Relaxed point defects in HfSnO4 (Cmmm)

Each is one defect in a periodic cell, named by the atoms that it adds and removes. Nearby atoms may have rearranged, and its site needn't be the most stable one. Unless it was free, the lattice is the bulk crystal's, which may come from another functional.

One interstitial H atom (HHf12O48Sn12, charge +1), loosely relaxed in r2SCAN:
73
Lattice="6.8309 -6.7791 0 6.8309 6.7791 0 0 -6.7791 9.6041" pbc="T T T"
O 6.796 -5.5 1.567
Sn 6.828 -3.424 1.597
O 10.215 -2.065 1.607
O 3.365 -2.046 1.58
O 6.848 -1.349 1.594
Sn 10.195 0.009 1.613
O 6.799 1.286 1.598
O 3.438 2.063 1.576
O 10.249 2.075 1.597
Sn 6.843 3.353 1.605
O 6.859 5.433 1.585
Sn 3.48 0.002 1.652
O 4.742 -6.797 3.176
Hf 6.837 -6.793 3.195
O 8.931 -6.762 3.194
O 1.33 -3.423 3.203
Hf 3.41 -3.385 3.202
O 5.494 -3.389 3.192
O 8.157 -3.433 3.193
Hf 10.242 -3.403 3.203
O 12.328 -3.397 3.192
O 4.764 -0.027 3.235
Hf 6.84 -0.029 3.21
O 8.906 0.009 3.211
O 6.847 -8.118 4.786
O 6.82 -5.482 4.792
O 3.428 -4.712 4.79
O 10.259 -4.712 4.807
Sn 6.825 -3.41 4.798
O 3.401 -2.075 4.806
O 10.231 -2.074 4.792
O 6.847 -1.339 4.811
Sn 3.421 -0.004 4.815
Sn 10.251 -0.004 4.783
O 6.82 1.297 4.805
Sn 6.824 3.369 4.799
O 4.764 -6.805 6.363
Hf 6.839 -6.807 6.388
O 8.906 -6.771 6.387
O 1.326 -3.434 6.404
Hf 3.411 -3.404 6.394
O 5.497 -3.397 6.404
O 8.162 -3.423 6.394
Hf 10.241 -3.384 6.395
O 12.325 -3.388 6.405
O 4.741 -0.019 6.422
Hf 6.838 -0.013 6.401
O 8.931 0.019 6.404
Sn 3.479 -6.776 7.947
O 6.793 -12.279 8.03
Sn 6.828 -10.202 8
O 3.364 -8.824 8.018
O 10.213 -8.845 7.991
O 6.847 -8.127 8.003
Sn 10.195 -6.77 7.985
O 6.799 -5.492 7.999
O 3.44 -4.714 8.021
O 10.249 -4.704 7.999
Sn 6.844 -3.424 7.992
O 6.859 -1.345 8.011
O 8.186 -10.32 9.6
O 5.501 -10.165 9.601
Hf 10.293 -10.111 9.601
Hf 13.475 -6.856 9.601
O 4.71 -6.819 9.601
Hf 6.819 -6.808 9.6
O 8.889 -6.772 9.601
O 11.497 -6.823 9.601
O 2.038 -6.532 9.597
H 1.917 -5.546 9.599
O 5.516 -3.363 9.6
O 8.162 -3.431 9.601
Hf 10.244 -3.396 9.601

One interstitial H atom (HHf12O48Sn12, charge -1), loosely relaxed in r2SCAN:
73
Lattice="6.8309 -6.7791 0 6.8309 6.7791 0 0 -6.7791 9.6041" pbc="T T T"
O 5.526 -3.404 0.015
O 4.727 0 0.021
O 8.891 0.004 0.019
O 5.526 3.411 0.016
Hf 13.574 -0.001 0.105
O 7.163 -5.349 1.603
Sn 6.897 -3.354 1.601
O 3.412 -2.089 1.601
O 10.293 -2.051 1.602
O 0.344 -1.429 1.602
O 6.816 -1.306 1.601
Sn 3.352 0.002 1.602
Sn 10.313 0.002 1.6
H 12.478 -0.01 1.602
O 6.813 1.309 1.601
O 3.416 2.093 1.601
O 10.299 2.055 1.601
Sn 6.898 3.356 1.601
Hf 6.741 -6.779 3.093
O 8.896 -6.774 3.218
O 1.365 -3.483 3.231
Hf 3.438 -3.4 3.206
O 5.526 -3.403 3.187
Hf 10.268 -3.375 3.206
O 12.357 -3.369 3.186
O 8.195 -3.299 3.231
O 4.728 -0.001 3.182
Hf 6.818 0.001 3.215
O 8.893 0.004 3.182
O 4.665 -6.779 3.364
O 6.817 -8.1 4.767
Sn 10.224 -6.777 4.774
O 6.813 -5.456 4.767
O 3.4 -4.702 4.821
O 10.26 -4.7 4.795
Sn 0.008 -3.387 4.799
Sn 6.839 -3.389 4.801
O 3.425 -2.076 4.796
O 10.227 -2.073 4.822
O 6.812 -1.311 4.824
Sn 10.158 0.002 4.849
O 6.809 1.315 4.824
Hf 6.776 -6.778 6.349
O 4.705 -6.779 6.431
O 8.872 -6.775 6.366
O 1.332 -3.39 6.403
Hf 3.419 -3.388 6.404
O 5.505 -3.386 6.404
O 8.163 -3.392 6.404
Hf 10.25 -3.388 6.403
O 12.336 -3.388 6.403
O 4.704 0 6.376
O 8.872 0.004 6.441
Hf 6.776 0.002 6.457
O 6.814 -12.234 8.04
Sn 6.839 -10.168 8.007
O 3.426 -8.854 8.011
O 10.226 -8.853 7.985
O 6.812 -8.091 7.982
Sn 3.393 -6.777 8.033
Sn 10.159 -6.778 7.959
O 6.808 -5.464 7.983
O 3.429 -4.7 8.012
O 10.229 -4.702 7.984
Sn 6.84 -3.387 8.008
O 6.818 -1.32 8.038
O 11.497 -6.779 9.443
Hf 3.438 -10.18 9.6
O 8.196 -10.077 9.575
O 2.065 -6.775 9.59
Hf 6.818 -6.778 9.591
O 8.196 -3.483 9.576
Hf 3.438 -3.374 9.601

One interstitial H atom (HHf12O48Sn12, atomic moments summing to 0.8 μB), loosely relaxed in r2SCAN:
73
Lattice="6.8309 -6.7791 0 6.8309 6.7791 0 0 -6.7791 9.6041" pbc="T T T"
Hf 6.833 -6.776 0.014
O 5.514 -3.394 0.009
O 4.738 0.001 0.009
O 5.514 3.404 0.009
O 6.979 -5.411 1.602
Sn 6.862 -3.365 1.602
O 3.415 -2.073 1.602
O 10.25 -2.056 1.602
O 6.831 -1.309 1.601
H 12.366 -0.078 1.594
Sn 3.399 0.003 1.601
Sn 10.198 0.006 1.601
O 6.828 1.31 1.602
O 3.419 2.079 1.601
O 10.254 2.065 1.601
Sn 6.863 3.364 1.601
O 7.004 5.408 1.602
Hf 6.831 -6.776 3.187
O 8.916 -6.773 3.211
O 1.347 -3.427 3.217
Hf 3.428 -3.391 3.204
O 5.514 -3.394 3.194
O 8.178 -3.354 3.216
Hf 10.259 -3.381 3.204
O 12.345 -3.377 3.193
O 4.738 0 3.194
Hf 6.813 0.001 3.212
O 8.895 0.005 3.21
O 4.711 -6.775 3.254
O 6.833 -8.094 4.79
O 6.83 -5.46 4.791
O 3.416 -4.705 4.81
O 10.255 -4.704 4.799
Sn 0.005 -3.388 4.802
Sn 6.836 -3.387 4.802
O 3.421 -2.069 4.8
O 10.244 -2.068 4.81
O 6.822 -1.315 4.811
Sn 3.414 0.003 4.795
Sn 10.217 0.003 4.826
O 6.818 1.319 4.811
O 4.736 -6.778 6.414
Hf 6.815 -6.777 6.393
O 8.902 -6.775 6.387
O 1.332 -3.389 6.404
Hf 3.419 -3.387 6.404
O 5.506 -3.385 6.404
O 8.163 -3.389 6.404
Hf 10.25 -3.386 6.403
O 12.337 -3.386 6.404
O 4.735 0.001 6.393
Hf 6.815 0.003 6.413
O 8.903 0.004 6.419
O 6.83 -12.239 8.017
Sn 6.836 -10.165 8.006
O 3.421 -8.848 8.007
O 10.242 -8.848 7.997
O 6.822 -8.094 7.995
Sn 3.413 -6.775 8.012
Sn 10.215 -6.776 7.98
O 6.818 -5.46 7.997
O 3.424 -4.704 8.007
O 10.245 -4.704 7.996
Sn 6.836 -3.388 8.006
O 6.833 -1.314 8.016
Hf 3.428 -10.17 9.602
O 8.178 -10.133 9.591
O 2.084 -6.774 9.597
Hf 6.813 -6.778 9.595
O 8.894 -6.774 9.597
O 11.541 -6.775 9.551
Hf 3.428 -3.381 9.603
O 8.178 -3.426 9.59
